Relaxed point defects in Fe3Al2Si3 (P-1)

Each is one defect in a periodic cell, named by the atoms that it adds and removes. Nearby atoms may have rearranged, and its site needn't be the most stable one. Unless it was free, the lattice is the bulk crystal's, which may come from another functional.

One interstitial Ni atom (Al16Fe24NiSi24), relaxed in r2SCAN with the lattice free:
65
Lattice="5.8979 4.264 6.8186 -2.616 -8.527 -13.6847 -6.3564 -0.4736 -20.5025" pbc="T T T"
Al -5.497 -6.836 -27.127
Si -4.164 -4.838 -26.625
Fe -6.526 -5.021 -25.786
Fe -4.149 -3.736 -24.606
Si -5.285 -5.893 -24.187
Si -2.965 -5.604 -23.857
Si -3.031 -2.266 -23.017
Al -5.476 -3.905 -22.488
Ni -3.25 -4.246 -22.164
Si -4.063 -6.455 -21.401
Fe -1.88 -2.352 -20.907
Al -4.172 -2.602 -20.41
Fe -5.068 -4.782 -20.149
Al -2.671 -4.755 -20.138
Si -2.871 -0.6 -19.765
Fe -3.965 -6.879 -18.983
Fe -5.194 -0.775 -18.973
Al -1.553 -3.08 -18.598
Si -3.977 -4.747 -18.058
Fe -1.6 -5.617 -17.753
Fe -2.833 0.528 -17.715
Si -3.945 -1.634 -17.344
Si -1.682 -1.192 -16.875
Fe -2.816 -3.389 -16.511
Si -0.525 -4.264 -16.102
Si -1.786 1.908 -16.1
Al -2.738 -5.842 -15.576
Al -4.098 0.281 -15.537
Fe -0.434 -2.103 -15.309
Si -2.769 -2.296 -14.482
Fe 0.635 -4.206 -14.131
Fe -0.608 1.94 -14.132
Al -1.449 -0.3 -13.988
Al -1.645 -4.471 -13.399
Fe -2.514 -6.691 -13.339
Fe -3.668 -0.548 -13.265
Si -0.31 -2.463 -12.943
Fe -2.644 -2.656 -12.103
Al 0.86 -5.068 -11.883
Al -0.335 1.075 -11.902
Si -1.355 -6.666 -11.371
Si -2.549 -0.489 -11.314
Fe -0.276 -1.363 -10.878
Si -1.428 -3.506 -10.495
Si 0.862 -3.136 -10.103
Fe -0.29 -5.271 -9.72
Fe -1.513 0.859 -9.711
Si 0.757 0.005 -9.205
Al -1.449 -1.578 -8.732
Fe 2.094 -3.992 -8.492
Fe 0.899 2.139 -8.438
Si -0.266 -4.199 -7.649
Fe 1.958 0.008 -7.269
Al 1.075 -2.196 -7.189
Al -0.368 -0.189 -6.606
Fe -1.219 -2.424 -6.482
Si 1.084 1.682 -6.054
Al 2.176 -0.837 -5.026
Si -0.071 -2.373 -4.51
Si -0.135 0.767 -3.68
Si 2.164 1.128 -3.258
Fe 0.989 -0.985 -2.898
Fe 3.404 0.275 -1.633
Si 1.048 0.08 -0.83
Al 2.392 2.081 -0.349
